Relaxed point defects in Y3Mg (P63/mmc)

Each is one defect in a periodic cell, named by the atoms that it adds and removes. Nearby atoms may have rearranged, and its site needn't be the most stable one. Unless it was free, the lattice is the bulk crystal's, which may come from another functional.

One Mg vacancy (Mg11Y36, net moment 2.4 μB), relaxed in r2SCAN:
47
Lattice="0 0 -11.4041 0 12.2034 0 10.5685 -6.1017 0" pbc="T T T"
Y 9.208 -4.129 -10.013
Mg 3.525 -2.036 -9.981
Y 9.436 0.192 -10.013
Y 5.323 1.352 -9.975
Y 2.492 3.933 -10.014
Y 10.257 3.929 -9.976
Mg 7.046 4.065 -9.986
Y 5.561 6.913 -9.976
Y 6.654 -1.975 -9.933
Y 1.906 0.642 -9.933
Y 2.013 7.426 -9.933
Y 7.442 2.056 -7.261
Y 5.106 4.727 -7.262
Y 8.588 5.414 -7.264
Mg 7.042 -4.022 -7.139
Y 5.092 -0.769 -7.098
Mg 3.484 2.003 -7.139
Mg 0.044 8.113 -7.14
Y 3.837 8.176 -7.099
Y 1.642 10.892 -7.099
Y 8.693 -1.32 -7.033
Y 0.318 2.083 -7.033
Y 1.558 5.332 -7.034
Y 8.897 -4.826 -4.25
Y 6.735 -2.093 -4.309
Y 1.968 0.772 -4.31
Y 5.426 1.311 -4.265
Y 3.253 4.012 -4.25
Y 10.24 4.04 -4.267
Mg 0 4.066 -4.288
Mg 7.045 4.066 -4.257
Y 5.471 6.845 -4.266
Y 1.871 7.417 -4.311
Mg 3.524 10.167 -4.266
Y 8.99 0.807 -4.249
Y 8.658 -1.409 -1.525
Y 0.412 2.098 -1.527
Y 1.498 5.406 -1.527
Y 5.132 -0.833 -1.442
Mg 3.541 1.968 -1.409
Mg 6.983 8.149 -1.41
Mg 0.045 8.18 -1.409
Y 3.76 8.172 -1.441
Y 1.677 10.959 -1.443
Y 7.423 2.038 -1.288
Y 5.1 4.752 -1.289
Y 8.613 5.407 -1.286
